Relaxed surfaces of IrHgGd2 (Fm-3m)

Miller indices refer to the conventional cell with roughly a = 7.1 Å. A slab's termination, or an adsorbate's site, needn't be the most stable one. Unless it was free, the lattice is the bulk crystal's, which may come from another functional.

A (110) slab (12 Gd, 6 Hg and 6 Ir atoms), relaxed in r2SCAN+rVV10:
24
Lattice="5.049 0 0 0 7.0816 0 0 0 28.0025" pbc="T T F"
Hg 0 3.541 7.492
Gd 2.524 1.724 7.652
Gd 2.524 5.357 7.652
Ir 0 0 8.125
Ir 2.524 3.541 9.955
Hg 2.524 0 10.164
Gd 0 1.813 10.212
Gd 0 5.268 10.212
Gd 2.524 1.776 12.712
Gd 2.524 5.305 12.712
Ir 0 0 12.836
Hg 0 3.541 12.82
Hg 2.524 0 15.182
Ir 2.524 3.541 15.167
Gd 0 1.764 15.291
Gd 0 5.317 15.291
Gd 2.524 1.727 17.79
Hg 0 3.541 17.837
Gd 2.524 5.354 17.79
Ir 0 0 18.046
Ir 2.524 3.541 19.877
Gd 0 1.817 20.35
Gd 0 5.265 20.35
Hg 2.524 0 20.508

A (111) slab (24 Gd, 12 Hg and 12 Ir atoms), relaxed in r2SCAN+rVV10:
48
Lattice="8.6972 0 0 0 10.098 0 0 0 27.7133" pbc="T T F"
Hg 4.382 7.716 7.57
Hg 0.034 9.956 7.57
Gd 5.533 0.591 8.6
Gd 1.182 6.983 8.6
Gd 1.572 2.646 8.748
Gd 5.919 4.926 8.748
Ir 2.947 0.328 9.955
Ir 7.11 2.53 9.989
Ir 2.761 5.042 9.989
Ir 7.294 7.245 9.954
Gd 4.284 7.649 10.563
Gd 8.633 10.022 10.562
Gd 4.252 2.657 10.954
Gd 8.6 4.915 10.953
Hg 1.429 7.578 11.581
Hg 5.779 10.092 11.581
Hg 1.276 2.325 11.757
Hg 5.625 5.249 11.756
Gd 7.221 7.596 12.833
Gd 2.873 10.075 12.833
Gd 7.101 2.529 12.928
Gd 2.753 5.044 12.928
Ir 8.622 0.018 13.691
Ir 4.274 7.556 13.69
Ir 4.231 2.507 14.024
Ir 8.58 5.067 14.023
Gd 1.404 7.578 14.785
Gd 5.752 10.093 14.785
Gd 1.284 2.547 14.88
Gd 5.633 5.026 14.88
Hg 2.88 0.2 15.957
Hg 7.229 7.374 15.956
Hg 7.076 2.529 16.132
Hg 2.726 5.043 16.132
Gd 4.253 7.706 16.759
Gd 8.603 9.964 16.76
Gd 4.222 2.6 17.151
Gd 8.569 4.973 17.151
Ir 1.395 7.579 17.724
Ir 5.745 10.091 17.724
Ir 1.211 2.196 17.759
Ir 5.558 5.377 17.759
Gd 6.933 7.695 18.966
Gd 2.586 9.975 18.966
Gd 7.323 1.934 19.113
Gd 2.972 5.64 19.113
Hg 4.123 2.667 20.143
Hg 8.471 4.907 20.143

A (331) slab (28 Gd, 14 Hg and 14 Ir atoms), relaxed in r2SCAN+rVV10:
56
Lattice="5.049 0 0 0 21.8366 0 0 0 26.8417" pbc="T T F"
Hg 0 18.045 8.018
Hg 0 1.262 8.074
Hg 2.524 6.238 8.107
Ir 2.524 2.997 8.333
Gd 0 4.353 8.396
Gd 2.524 19.967 8.356
Gd 2.524 16.309 8.622
Gd 0 7.92 8.973
Hg 2.524 13.258 9.491
Gd 0 11.372 9.596
Ir 2.524 9.6 9.742
Ir 0 20.813 9.689
Gd 2.524 0.905 10.056
Gd 0 14.724 10.63
Gd 2.524 4.17 10.7
Ir 0 5.796 11.017
Gd 0 18.267 11.059
Ir 2.524 16.482 11.244
Gd 2.524 7.437 11.452
Hg 2.524 19.918 11.474
Hg 0 9.228 11.732
Gd 2.524 10.967 12.141
Gd 0 21.757 12.309
Ir 0 12.528 12.465
Ir 2.524 1.787 12.751
Gd 0 3.333 12.965
Gd 2.524 14.253 13.001
Hg 0 16.173 13.244
Hg 2.524 5.011 13.601
Gd 0 6.93 13.843
Gd 2.524 17.849 13.882
Ir 0 19.395 14.098
Ir 2.524 8.655 14.38
Gd 2.524 21.261 14.541
Gd 0 10.217 14.704
Hg 2.524 11.955 15.112
Hg 0 1.265 15.375
Gd 0 13.747 15.392
Ir 0 4.701 15.601
Gd 2.524 2.917 15.786
Ir 2.524 15.388 15.828
Gd 0 17.014 16.147
Gd 2.524 6.46 16.216
Gd 0 20.279 16.794
Ir 0 11.584 17.102
Ir 2.524 0.371 17.16
Gd 2.524 9.812 17.248
Hg 0 7.926 17.353
Gd 2.524 13.264 17.871
Gd 0 4.876 18.223
Gd 2.524 16.831 18.45
Gd 0 1.217 18.493
Ir 0 18.186 18.514
Hg 0 14.946 18.74
Hg 2.524 3.139 18.827
Hg 2.524 19.922 18.776

A (100) slab (16 Gd, 8 Hg and 8 Ir atoms), relaxed in r2SCAN+rVV10:
32
Lattice="7.1403 0 0 0 7.1403 0 0 0 29.5432" pbc="T T F"
Gd 1.785 5.355 8.226
Gd 5.355 5.355 8.224
Hg 3.571 1.038 8.377
Hg -0.001 2.532 8.377
Ir 3.57 3.824 9.737
Ir 0 6.887 9.737
Gd 1.785 1.785 10.946
Gd 5.355 1.785 10.947
Gd 1.785 5.355 11.482
Gd 5.355 5.355 11.481
Hg 0 0.25 12.938
Hg 3.57 3.32 12.938
Ir 3.57 0.153 13.019
Ir 0 3.417 13.019
Gd 1.785 5.355 14.75
Gd 1.785 1.785 14.793
Gd 5.355 1.785 14.793
Gd 5.355 5.355 14.75
Ir 3.57 3.723 16.524
Ir 0 6.988 16.524
Hg 0 3.821 16.605
Hg 3.57 6.89 16.605
Gd 1.785 1.785 18.062
Gd 5.355 1.785 18.061
Gd 1.785 5.355 18.597
Gd 5.355 5.355 18.597
Ir 3.57 0.254 19.806
Ir 0 3.316 19.806
Hg 3.57 4.608 21.166
Hg 0.001 6.102 21.166
Gd 1.785 1.785 21.319
Gd 5.355 1.785 21.317
